Relaxed surfaces of ScPd4Cd3 (I4/mmm)

Miller indices refer to the conventional cell with roughly a = 4.3 Å, c = 15.2 Å. A slab's termination, or an adsorbate's site, needn't be the most stable one. Unless it was free, the lattice is the bulk crystal's, which may come from another functional.

A (114) slab (12 Cd, 16 Pd and 4 Sc atoms), relaxed in RPBE:
32
Lattice="6.1346 0 0 3.0673 9.8346 0 0 0 22.1613" pbc="T T F"
Cd 3.067 0.124 7.231
Cd 3.067 5.045 7.38
Cd 6.135 5.029 7.372
Sc 6.135 0.214 7.58
Pd 1.545 2.515 7.619
Pd 4.59 2.515 7.619
Pd 4.629 7.571 7.62
Pd 7.64 7.571 7.62
Pd 1.536 0.533 9.82
Pd 4.598 0.533 9.82
Sc 6.135 7.998 9.842
Cd 3.067 3.049 9.931
Cd 6.135 3.089 9.923
Pd 4.576 5.537 9.904
Pd 7.694 5.537 9.904
Cd 3.067 7.963 9.934
Cd 3.067 1.046 12.23
Cd 6.135 1.005 12.239
Cd 6.135 5.966 12.228
Pd 1.536 3.562 12.341
Pd 4.598 3.562 12.341
Sc 3.067 5.931 12.32
Pd 4.626 8.392 12.257
Pd 7.643 8.392 12.257
Pd 1.545 1.579 14.542
Pd 4.59 1.579 14.542
Pd 4.572 6.358 14.542
Pd 7.697 6.358 14.542
Sc 6.135 3.881 14.581
Cd 3.067 8.9 14.789
Cd 6.135 8.884 14.781
Cd 3.067 3.97 14.931

A (114) slab with H added as an adsorbate (12 Cd, 1 H, 16 Pd and 4 Sc atoms), relaxed in RPBE with the first 16 atoms held:
33
Lattice="6.1346 0 0 3.0673 9.8346 0 0 0 22.1613" pbc="T T F"
Cd 3.067 0.124 5.981
Cd 3.067 5.045 6.13
Cd 6.135 5.029 6.122
Sc 6.135 0.214 6.33
Pd 1.545 2.515 6.369
Pd 4.59 2.515 6.369
Pd 4.629 7.571 6.37
Pd 7.64 7.571 6.37
Pd 1.536 0.533 8.57
Pd 4.598 0.533 8.57
Sc 6.135 7.998 8.591
Cd 3.067 3.049 8.681
Cd 6.135 3.089 8.673
Pd 4.576 5.537 8.654
Pd 7.694 5.537 8.654
Cd 3.067 7.963 8.684
Cd 6.137 1.03 10.992
Cd 3.069 1.058 11.013
Cd 6.135 5.993 10.967
Pd 4.614 8.415 11.015
Pd 7.661 8.413 11.015
Pd 1.536 3.575 11.088
Pd 4.599 3.572 11.089
Sc 3.066 5.953 11.08
Sc 6.134 3.93 13.315
Pd 4.581 6.34 13.3
Pd 7.689 6.342 13.3
Pd 1.558 1.539 13.373
Pd 4.589 1.539 13.37
Cd 3.072 8.845 13.527
Cd 6.136 8.852 13.518
Cd 3.066 3.956 13.688
H 6.144 1.896 14.224

A (114) slab with H added as an adsorbate (12 Cd, 1 H, 16 Pd and 4 Sc atoms), relaxed in RPBE with the first 16 atoms held:
33
Lattice="6.1346 0 0 3.0673 9.8346 0 0 0 22.1613" pbc="T T F"
Cd 3.067 0.124 5.981
Cd 3.067 5.045 6.13
Cd 6.135 5.029 6.122
Sc 6.135 0.214 6.33
Pd 1.545 2.515 6.369
Pd 4.59 2.515 6.369
Pd 4.629 7.571 6.37
Pd 7.64 7.571 6.37
Pd 1.536 0.533 8.57
Pd 4.598 0.533 8.57
Sc 6.135 7.998 8.591
Cd 3.067 3.049 8.681
Cd 6.135 3.089 8.673
Pd 4.576 5.537 8.654
Pd 7.694 5.537 8.654
Cd 3.067 7.963 8.684
Cd 6.137 1.031 10.993
Cd 3.07 1.057 10.973
Cd 6.134 5.992 10.988
Pd 4.623 8.399 11.01
Pd 7.651 8.397 11.012
Pd 1.542 3.592 11.081
Pd 4.596 3.592 11.082
Sc 3.071 5.964 11.075
Pd 1.566 1.569 13.292
Pd 4.581 1.567 13.289
Sc 6.136 3.817 13.336
Pd 4.6 6.384 13.387
Pd 7.676 6.388 13.385
Cd 3.074 8.902 13.539
Cd 6.137 8.878 13.533
Cd 3.07 3.98 13.666
H 6.14 5.812 14.217

A (114) slab with H added as an adsorbate (12 Cd, 1 H, 16 Pd and 4 Sc atoms), relaxed in RPBE with the first 16 atoms held:
33
Lattice="6.1346 0 0 3.0673 9.8346 0 0 0 22.1613" pbc="T T F"
Cd 3.067 0.124 5.981
Cd 3.067 5.045 6.13
Cd 6.135 5.029 6.122
Sc 6.135 0.214 6.33
Pd 1.545 2.515 6.369
Pd 4.59 2.515 6.369
Pd 4.629 7.571 6.37
Pd 7.64 7.571 6.37
Pd 1.536 0.533 8.57
Pd 4.598 0.533 8.57
Sc 6.135 7.998 8.591
Cd 3.067 3.049 8.681
Cd 6.135 3.089 8.673
Pd 4.576 5.537 8.654
Pd 7.694 5.537 8.654
Cd 3.067 7.963 8.684
Cd 6.135 1.021 11.013
Cd 3.068 1.065 10.986
Cd 6.135 5.974 10.976
Pd 4.624 8.406 11.002
Pd 7.646 8.403 11.003
Pd 1.529 3.574 11.089
Pd 4.603 3.57 11.088
Sc 3.068 5.942 11.059
Sc 6.132 3.883 13.332
Pd 4.574 6.321 13.298
Pd 7.697 6.319 13.298
Pd 1.555 1.533 13.367
Pd 4.585 1.526 13.364
Cd 3.072 8.85 13.535
Cd 6.133 8.782 13.472
Cd 3.072 3.97 13.639
H 3.067 1.572 14.306

A (100) slab (15 Cd, 20 Pd and 5 Sc atoms), relaxed in r2SCAN:
40
Lattice="4.249 0 0 0 15.0397 0 0 0 23.3979" pbc="T T F"
Cd 0 7.52 7.228
Cd 0 3.722 7.301
Cd 0 11.318 7.301
Sc 0 0 7.422
Pd 2.124 1.834 7.603
Pd 2.124 5.663 7.613
Pd 2.124 9.377 7.613
Pd 2.124 13.205 7.603
Pd 0 5.693 9.533
Sc 2.124 7.52 9.517
Pd 0 9.347 9.533
Cd 2.124 0 9.614
Pd 0 1.806 9.578
Cd 2.124 3.754 9.595
Cd 2.124 11.286 9.595
Pd 0 13.234 9.578
Sc 0 0 11.699
Pd 2.124 1.872 11.699
Cd 0 3.815 11.699
Pd 2.124 5.702 11.699
Cd 0 7.52 11.699
Pd 2.124 9.337 11.699
Cd 0 11.225 11.699
Pd 2.124 13.168 11.699
Cd 2.124 0 13.784
Pd 0 1.806 13.82
Cd 2.124 3.754 13.803
Cd 2.124 11.286 13.803
Pd 0 13.234 13.82
Pd 0 5.693 13.865
Sc 2.124 7.52 13.881
Pd 0 9.347 13.865
Pd 2.124 1.834 15.795
Pd 2.124 5.663 15.785
Pd 2.124 9.377 15.785
Pd 2.124 13.205 15.795
Sc 0 0 15.975
Cd 0 3.722 16.097
Cd 0 11.318 16.097
Cd 0 7.52 16.17

A (116) slab (36 Cd, 48 Pd and 12 Sc atoms), relaxed in r2SCAN:
96
Lattice="6.009 0 0 0 23.4768 0 0 0 26.5004" pbc="T T F"
Cd 0 7.756 7.582
Cd 3.004 7.784 7.657
Pd 1.488 10.082 7.981
Pd 4.521 10.082 7.981
Cd 0 12.358 8.204
Pd 1.491 21.55 8.2
Pd 4.518 21.55 8.2
Cd 0 0.372 8.289
Sc 3.004 12.359 8.472
Sc 3.004 0.331 8.652
Pd 1.48 14.502 9.058
Pd 4.528 14.502 9.058
Pd 1.484 2.514 9.196
Pd 4.525 2.514 9.196
Cd 0 4.91 9.271
Cd 3.004 4.873 9.252
Cd 3.004 16.85 9.253
Cd 0 16.889 9.266
Pd 1.501 7.217 9.925
Pd 4.508 7.217 9.925
Pd 1.523 19.128 9.983
Pd 4.486 19.128 9.983
Sc 0 9.701 10.183
Cd 3.004 9.65 10.261
Sc 0 21.49 10.368
Cd 3.004 21.412 10.451
Pd 1.496 12.001 10.69
Pd 4.513 12.001 10.69
Pd 1.497 0.257 10.948
Pd 4.512 0.257 10.948
Cd 3.004 14.434 11.342
Cd 0 14.381 11.353
Cd 0 2.625 11.519
Cd 3.004 2.673 11.504
Pd 1.495 5.018 11.837
Pd 4.514 5.018 11.837
Pd 1.486 16.772 11.792
Pd 4.523 16.772 11.792
Cd 0 7.357 12.271
Sc 3.004 7.359 12.321
Cd 0 19.1 12.32
Sc 3.004 19.078 12.309
Pd 1.485 9.689 12.593
Pd 4.524 9.689 12.593
Pd 1.488 21.405 12.779
Pd 4.521 21.405 12.779
Cd 3.004 12.035 13.099
Cd 0 12.065 13.16
Cd 3.004 0.283 13.34
Cd 0 0.313 13.401
Pd 1.517 14.42 13.721
Pd 4.492 14.42 13.721
Pd 1.52 2.659 13.908
Pd 4.489 2.659 13.908
Sc 0 4.99 14.18
Cd 3.004 4.991 14.229
Sc 0 16.748 14.191
Cd 3.004 16.725 14.181
Pd 1.509 7.331 14.663
Pd 4.5 7.331 14.663
Pd 1.518 19.053 14.708
Pd 4.491 19.053 14.708
Cd 0 9.675 14.996
Cd 3.004 9.723 14.981
Cd 3.004 21.444 15.147
Cd 0 21.391 15.158
Pd 1.508 12.091 15.552
Pd 4.501 12.091 15.552
Pd 1.508 0.347 15.81
Pd 4.501 0.347 15.81
Cd 0 14.413 16.049
Sc 3.004 14.335 16.132
Cd 0 2.699 16.239
Sc 3.004 2.647 16.317
Pd 1.481 16.697 16.517
Pd 4.528 16.697 16.517
Pd 1.503 5.132 16.576
Pd 4.506 5.132 16.576
Cd 3.004 7.438 17.229
Cd 0 7.475 17.248
Cd 3.004 18.936 17.234
Cd 0 18.975 17.248
Pd 1.521 9.834 17.304
Pd 4.488 9.834 17.304
Pd 1.524 21.324 17.442
Pd 4.485 21.324 17.442
Sc 0 12.018 17.849
Sc 0 23.466 18.029
Cd 3.004 11.977 18.212
Pd 1.513 14.275 18.3
Pd 4.496 14.275 18.3
Cd 3.004 23.467 18.297
Pd 1.516 2.266 18.519
Pd 4.493 2.266 18.519
Cd 0 4.564 18.844
Cd 3.004 4.592 18.919

A (301) slab (24 Cd, 32 Pd and 8 Sc atoms), relaxed in r2SCAN with the first 24 atoms held:
64
Lattice="4.249 0 0 -2.1245 22.6593 0 0 0 26.0038" pbc="T T F"
Pd 0 5.456 10.975
Sc 2.124 7.288 11.148
Pd 0 9.119 11.32
Cd 2.124 11.065 11.503
Pd 0 12.943 11.68
Cd 2.124 14.774 11.853
Pd 0 16.605 12.025
Cd 2.124 18.484 12.202
Pd 0 20.43 12.385
Sc 2.124 22.261 12.558
Pd 2.124 1.433 12.73
Cd 0 3.379 12.913
Pd 2.124 5.257 13.09
Cd 0 7.088 13.263
Pd 2.124 8.92 13.435
Cd 0 10.798 13.612
Pd 2.124 12.744 13.795
Sc 0 14.575 13.968
Pd 2.124 16.406 14.14
Cd 0 18.352 14.324
Pd 2.124 20.231 14.5
Cd 0 22.062 14.673
Pd 0 1.234 14.845
Cd 2.124 3.112 15.022
Cd 2.124 15.244 7.447
Pd 0 13.483 7.76
Cd 2.124 18.986 7.835
Pd 0 17.034 7.997
Sc 0 0.016 8.283
Pd 0 20.835 8.289
Cd 0 3.738 8.54
Pd 2.125 1.825 8.633
Cd -0.001 7.475 8.838
Pd 2.124 5.626 9.056
Cd 0.001 11.155 9.219
Pd 2.125 9.251 9.404
Pd 2.124 13.107 9.571
Sc 0 14.984 9.737
Pd 2.125 16.831 9.901
Cd 0 18.762 10.124
Pd 2.124 20.679 10.273
Cd 0 22.469 10.463
Pd 0 1.599 10.604
Cd 2.124 3.517 10.82
Pd 0.001 5.05 15.235
Sc 2.125 6.877 15.419
Pd 0 8.706 15.585
Cd 2.125 10.643 15.709
Pd -0.001 12.565 15.904
Cd 2.124 14.359 16.041
Pd 0 16.172 16.219
Cd 2.125 18.196 16.505
Pd 0 20.052 16.574
Pd 2.125 1.034 16.842
Sc 2.125 21.864 16.842
Pd 2.125 4.854 17.147
Cd 0.001 2.895 17.296
Pd 2.125 8.544 17.491
Cd 0.001 6.659 17.694
Pd 2.124 12.352 17.881
Cd 0 10.444 17.989
Sc 0 14.105 18.223
Pd 2.124 15.946 18.211
Cd 0 17.734 18.567

A (314) slab (27 Cd, 36 Pd and 9 Sc atoms), relaxed in r2SCAN:
72
Lattice="8.0978 0 0 2.2295 13.2502 0 0 0 25.0496" pbc="T T F"
Cd 1.217 6.513 7.375
Cd 4.696 3.186 7.492
Cd 5.798 9.885 7.462
Pd 8.123 11.608 7.645
Sc 2.492 13.118 7.557
Pd 2.307 1.694 7.699
Pd 6.937 5.124 7.728
Pd 3.329 8.424 7.704
Cd 8.071 2.775 8.48
Cd 4.529 6.063 8.53
Sc 9.185 9.39 8.617
Cd 5.766 12.69 8.557
Pd 5.961 1.002 8.715
Pd 7.013 7.702 8.743
Pd 3.431 11.027 8.725
Pd 2.302 4.335 8.767
Pd 1.151 0.508 9.994
Pd 5.851 3.778 10.012
Sc 8.17 5.426 9.987
Pd 2.275 7.109 9.962
Cd 4.698 8.733 10.041
Pd 6.956 10.437 10.028
Cd 9.275 12.063 10.043
Cd 3.554 2.097 10.061
Sc 6.995 1.579 11.206
Pd 1.158 3.181 11.248
Cd 3.524 4.866 11.242
Cd 8.115 8.177 11.249
Pd 2.275 9.821 11.22
Pd 5.864 6.492 11.279
Cd 4.6 11.511 11.256
Pd 6.968 13.106 11.274
Cd 6.983 4.275 12.525
Pd 1.142 5.927 12.499
Cd 3.452 7.591 12.495
Pd 5.827 9.219 12.522
Sc 8.098 10.9 12.525
Pd 2.27 12.581 12.527
Cd 2.416 0.959 12.555
Pd 4.726 2.623 12.55
Cd 5.851 0.373 13.801
Pd 8.103 2.058 13.77
Cd 2.344 3.684 13.808
Pd 4.71 5.369 13.802
Sc 6.971 6.971 13.843
Pd 9.228 8.694 13.775
Cd 3.498 10.289 13.794
Pd 5.823 11.979 13.829
Pd 8.115 4.772 15.037
Cd 2.315 6.454 14.988
Cd 6.921 9.738 15.007
Pd 9.239 11.364 15.022
Cd 3.4 13.068 15.009
Pd 3.593 1.442 15.088
Sc 5.796 3.124 15.062
Pd 4.718 8.042 15.056
Pd 6.953 0.849 16.307
Pd 3.566 4.215 16.283
Pd 8.005 7.549 16.335
Pd 4.667 10.774 16.325
Sc 7.011 12.41 16.432
Cd 1.34 2.488 16.519
Cd 2.332 9.11 16.492
Cd 5.895 5.776 16.569
Pd 2.54 0.126 17.346
Pd 7.029 3.426 17.322
Pd 3.562 6.856 17.35
Pd 8.073 10.193 17.405
Sc 5.605 8.683 17.493
Cd 1.172 5.364 17.557
Cd 2.299 11.916 17.587
Cd 4.651 2.037 17.674

A (316) slab (27 Cd, 36 Pd and 9 Sc atoms), relaxed in r2SCAN:
72
Lattice="10.0838 0 0 -2.9223 11.3688 0 0 0 25.5901" pbc="T T F"
Cd 5.714 6.016 7.548
Cd 7.505 1.525 8.004
Pd -1.701 6.765 7.982
Pd 4.8 1.181 8.126
Sc 1.113 7.117 8.178
Pd 3.748 7.954 8.528
Pd -0.007 2.491 8.574
Cd 2.783 2.951 8.563
Cd 6.47 8.718 8.566
Pd 5.673 3.639 9.011
Pd -0.748 9.226 9.045
Cd 1.911 9.971 8.986
Sc 8.324 4.333 9.133
Pd 0.973 4.935 9.513
Pd 4.583 10.584 9.567
Cd -2.722 11.271 9.636
Cd 3.73 5.527 9.77
Pd 2.922 0.481 10.126
Pd 6.508 6.233 10.218
Sc 5.7 1.171 10.473
Cd -0.821 6.872 10.51
Pd 8.363 1.88 10.709
Pd 1.864 7.595 10.692
Cd 1.1 2.476 11.073
Cd 4.633 8.211 11.091
Pd 3.833 3.156 11.34
Pd 7.383 8.855 11.29
Cd 6.543 3.82 11.643
Sc 0.049 9.544 11.551
Pd -0.863 4.466 11.854
Pd 2.716 10.174 11.881
Cd 1.892 5.167 12.173
Cd 5.527 10.836 12.186
Pd 1.099 0.082 12.474
Pd 4.664 5.746 12.478
Cd 3.817 0.771 12.795
Sc 7.398 6.456 12.795
Pd 6.535 1.461 13.117
Pd 0.049 7.165 13.112
Cd 9.269 2.075 13.404
Cd 2.821 7.745 13.417
Pd 1.997 2.738 13.709
Pd 5.576 8.445 13.736
Cd -1.831 9.091 13.947
Sc 4.664 3.368 14.039
Pd 7.413 4.056 14.3
Pd 0.88 9.755 14.25
Cd 0.08 4.7 14.499
Cd 3.613 10.435 14.517
Pd 2.848 5.317 14.898
Pd 6.433 11.032 14.881
Sc 1.935 0.371 15.117
Cd 5.534 6.04 15.08
Pd 8.289 6.678 15.372
Pd 4.713 1.061 15.464
Cd 0.983 7.385 15.82
Cd 7.435 1.64 15.955
Pd 0.129 2.328 16.023
Pd 3.74 7.977 16.077
Pd 5.461 3.685 16.545
Sc 6.473 8.578 16.457
Cd 2.802 2.941 16.604
Pd -0.96 9.272 16.579
Cd 8.327 4.194 17.024
Cd 1.93 9.96 17.027
Pd 4.72 10.421 17.016
Pd 0.964 4.957 17.062
Sc 3.599 5.794 17.412
Pd 2.835 0.361 17.464
Cd 0.129 0.017 17.586
Pd 6.414 6.146 17.608
Cd -1.002 6.895 18.042

A (101) slab (9 Cd, 12 Pd and 3 Sc atoms), relaxed in r2SCAN with the first 10 atoms held:
24
Lattice="4.249 0 0 -2.1245 7.8142 0 0 0 26.6538" pbc="T T F"
Cd 0 2.496 11.026
Pd 2.124 4.311 11.539
Cd 0 6.081 12.039
Pd 0 0.037 12.539
Cd 2.124 1.853 13.052
Pd 0 3.734 13.583
Sc 2.124 5.504 14.083
Pd 0 7.274 14.584
Cd 0 1.341 15.115
Pd 2.124 3.156 15.628
Pd 2.125 5.561 7.773
Cd 0 7.323 7.77
Pd 0 1.123 8.634
Cd 2.124 3.016 8.791
Pd 0 4.85 9.495
Sc 2.125 6.661 10.002
Pd 2.125 0.643 10.488
Cd 0 4.879 16.103
Pd 2.124 6.649 16.588
Cd 2.124 0.767 17.206
Pd -0.001 2.583 17.647
Sc 2.124 4.267 18.209
Pd -0.001 6.082 18.51
Cd -0.001 0.006 19.153

A (116) slab (18 Cd, 24 Pd and 6 Sc atoms), relaxed in r2SCAN:
48
Lattice="6.009 0 0 0 11.7384 0 0 0 26.5004" pbc="T T F"
Cd 0 7.641 7.661
Pd 1.509 9.907 8.091
Pd 4.5 9.907 8.091
Cd 0 0.456 8.247
Sc 3.004 0.467 8.585
Pd 1.471 2.616 9.142
Pd 4.538 2.616 9.142
Cd 0 5.018 9.274
Cd 3.004 4.969 9.283
Pd 1.534 7.299 9.957
Pd 4.475 7.299 9.957
Sc 0 9.709 10.25
Cd 3.004 9.644 10.34
Pd 1.487 0.252 10.823
Pd 4.522 0.252 10.823
Cd 3.004 2.669 11.437
Cd 0 2.637 11.454
Pd 1.494 5.027 11.81
Pd 4.515 5.027 11.81
Cd 0 7.359 12.296
Sc 3.004 7.36 12.326
Pd 1.482 9.683 12.673
Pd 4.527 9.683 12.673
Cd 3.004 0.28 13.211
Cd 0 0.33 13.29
Pd 1.522 2.665 13.827
Pd 4.487 2.665 13.827
Sc 0 4.988 14.175
Cd 3.004 4.989 14.204
Pd 1.51 7.322 14.69
Pd 4.499 7.322 14.69
Cd 3.004 9.711 15.046
Cd 0 9.68 15.063
Pd 1.518 0.358 15.677
Pd 4.491 0.358 15.677
Cd 0 2.704 16.16
Sc 3.004 2.639 16.251
Pd 1.471 5.049 16.544
Pd 4.538 5.049 16.544
Cd 3.004 7.33 17.226
Cd 0 7.379 17.217
Pd 1.534 9.732 17.359
Pd 4.475 9.732 17.359
Sc 0 0.143 17.916
Cd 3.004 0.154 18.253
Pd 1.495 2.441 18.409
Pd 4.514 2.441 18.409
Cd 3.004 4.708 18.839

A (217) slab (24 Cd, 32 Pd and 8 Sc atoms), relaxed in r2SCAN with the first 24 atoms held:
64
Lattice="9.501 0 0 0.9501 10.0389 0 0 0 26.0822" pbc="T T F"
Pd 4.75 2.039 11.008
Cd 5.701 4.711 11.182
Pd 6.651 7.434 11.31
Sc 6.651 0.032 11.515
Pd 7.601 2.669 11.72
Cd 8.551 5.392 11.849
Pd 9.501 8.064 12.022
Cd 9.501 0.661 12.227
Pd 0.95 3.298 12.432
Cd 1.9 5.97 12.605
Pd 2.85 8.693 12.734
Sc 2.85 1.291 12.939
Pd 3.8 3.928 13.144
Cd 4.75 6.65 13.272
Pd 5.701 9.323 13.446
Cd 5.701 1.92 13.65
Pd 6.651 4.557 13.855
Cd 7.601 7.229 14.029
Pd 8.551 9.952 14.157
Sc 8.551 2.55 14.362
Pd 9.501 5.186 14.567
Cd 0.95 7.909 14.695
Pd 0.95 0.543 14.869
Cd 1.9 3.179 15.074
Cd 1.033 1.432 7.657
Pd 1.151 8.914 7.732
Cd 2.743 6.691 7.833
Pd 2.013 4.022 8.023
Cd 3.886 2.05 8.253
Pd 3.863 9.351 8.25
Pd 4.703 4.84 8.633
Sc 5.655 7.361 8.716
Cd 6.645 2.779 8.905
Pd 5.724 0.053 8.982
Cd 8.546 8.072 9.223
Pd 7.533 5.49 9.293
Pd 8.496 0.739 9.593
Cd 9.424 3.422 9.663
Pd 0.916 6.127 9.894
Sc 1.902 8.742 10.106
Pd 1.915 1.416 10.339
Cd 2.827 4.1 10.534
Pd 3.799 6.793 10.606
Cd 4.753 9.42 10.825
Pd 2.846 5.811 15.279
Cd 3.793 8.517 15.358
Pd 3.786 1.158 15.549
Sc 4.735 3.853 15.814
Pd 5.693 6.46 15.958
Cd 6.709 9.228 16.184
Pd 6.695 1.832 16.296
Cd 7.638 4.458 16.603
Pd 8.573 7.109 16.672
Pd 9.488 2.458 16.897
Cd 9.496 9.796 17.003
Sc 0.959 5.193 17.165
Pd 1.908 7.759 17.272
Cd 1.837 0.463 17.639
Pd 2.813 3.2 17.641
Pd 4.697 8.441 17.899
Cd 3.715 5.845 18.134
Cd 4.702 1.178 18.233
Pd 5.558 3.857 18.214
Sc 6.615 6.712 18.332

A (215) slab (21 Cd, 28 Pd and 7 Sc atoms), relaxed in r2SCAN with the first 21 atoms held:
56
Lattice="9.501 0 0 -4.7505 8.8947 0 0 0 25.941" pbc="T T F"
Pd 4.75 3.519 11.021
Cd 6.651 1.417 11.226
Pd 3.8 8.152 11.466
Sc 5.701 6.089 11.645
Pd -1.9 4.027 11.824
Cd 0 1.867 12.065
Pd -2.85 8.659 12.269
Cd -0.95 6.597 12.449
Pd 0.95 4.534 12.628
Cd 2.85 2.432 12.832
Pd 4.75 0.272 13.073
Sc 1.9 7.104 13.252
Pd 3.8 5.042 13.431
Cd 5.701 2.882 13.672
Pd 7.601 0.779 13.876
Cd 4.75 7.611 14.055
Pd -2.85 5.549 14.234
Cd -0.95 3.447 14.439
Pd 0.95 1.287 14.679
Sc -1.9 8.119 14.858
Pd 0 6.056 15.037
Cd 0.854 3.39 7.578
Pd -0.732 5.61 7.742
Pd 2.937 1.558 8.034
Cd -0.005 8.213 8
Pd 1.938 6.001 8.351
Sc 3.783 3.952 8.482
Pd 5.679 1.883 8.741
Cd 2.869 8.667 8.753
Cd 6.673 4.466 9.059
Pd 4.773 6.52 9.16
Cd 0.919 0.297 9.476
Pd -0.967 2.411 9.461
Pd -1.962 7.092 9.857
Sc 0.008 5.003 10.061
Pd 1.879 2.961 10.227
Cd 3.795 0.781 10.501
Pd 0.98 7.614 10.699
Cd 2.856 5.538 10.879
Cd 1.9 3.937 15.202
Pd 3.798 1.811 15.483
Cd 0.949 8.679 15.594
Pd 2.831 6.581 15.791
Cd 4.822 4.495 16.117
Pd 6.686 2.351 16.271
Sc 8.508 0.301 16.579
Pd -3.786 7.156 16.633
Pd 0 2.838 16.956
Cd -1.909 4.983 17.005
Pd -0.984 7.714 17.321
Cd 1.87 0.81 17.437
Pd 2.836 3.396 17.684
Cd 0.854 5.438 17.75
Sc 4.842 1.508 17.902
Pd 1.749 8.085 18.064
Cd 3.724 6.12 18.371

A (301) slab (24 Cd, 32 Pd and 8 Sc atoms), relaxed in r2SCAN with the first 24 atoms held:
64
Lattice="4.249 0 0 -2.1245 22.6593 0 0 0 26.0082" pbc="T T F"
Sc 2.124 22.261 10.975
Pd 2.124 1.433 11.148
Cd 0 3.379 11.331
Pd 2.124 5.257 11.508
Cd 0 7.088 11.68
Pd 2.124 8.92 11.853
Cd 0 10.798 12.03
Pd 2.124 12.744 12.213
Sc 0 14.575 12.385
Pd 2.124 16.406 12.558
Cd 0 18.352 12.741
Pd 2.124 20.231 12.918
Cd 0 22.062 13.09
Pd 0 1.234 13.263
Cd 2.124 3.112 13.44
Pd 0 5.058 13.623
Sc 2.124 6.889 13.795
Pd 0 8.72 13.968
Cd 2.124 10.666 14.151
Pd 0 12.545 14.328
Cd 2.124 14.376 14.5
Pd 0 16.207 14.673
Cd 2.124 18.085 14.85
Pd 0 20.031 15.033
Cd 0 7.521 7.394
Cd 0 11.304 7.688
Pd 2.125 9.322 7.863
Pd 2.125 13.157 8.127
Sc 0 15.01 8.118
Cd 0.001 18.714 8.362
Pd 2.125 16.798 8.457
Cd -0.001 22.481 8.678
Pd 2.124 20.61 8.876
Cd 2.126 3.583 9.055
Pd 0.001 1.615 9.228
Pd 0 5.462 9.423
Sc 2.125 7.195 9.532
Pd 0 9.116 9.741
Cd 2.125 11.077 9.961
Pd 0 13.002 10.103
Cd 2.125 14.792 10.295
Pd 0.001 16.581 10.433
Cd 2.124 18.498 10.642
Pd 0 20.437 10.782
Sc 2.124 21.854 15.242
Pd 2.124 1.023 15.412
Cd 0 2.96 15.539
Pd 2.124 4.882 15.745
Cd 0 6.668 15.884
Pd 2.125 8.451 16.087
Cd 0 10.376 16.184
Pd 2.125 12.405 16.459
Sc 0.001 14.168 16.737
Pd 2.125 16.045 16.66
Pd 2.124 19.834 16.963
Cd 0 17.889 17.119
Pd 0 0.855 17.317
Cd 0 21.629 17.52
Pd -0.001 4.663 17.723
Cd 2.124 2.752 17.821
Sc 2.124 6.448 18.064
Pd 0 8.303 18.051
Pd 0 12.016 18.259
Cd 2.125 10.166 18.48
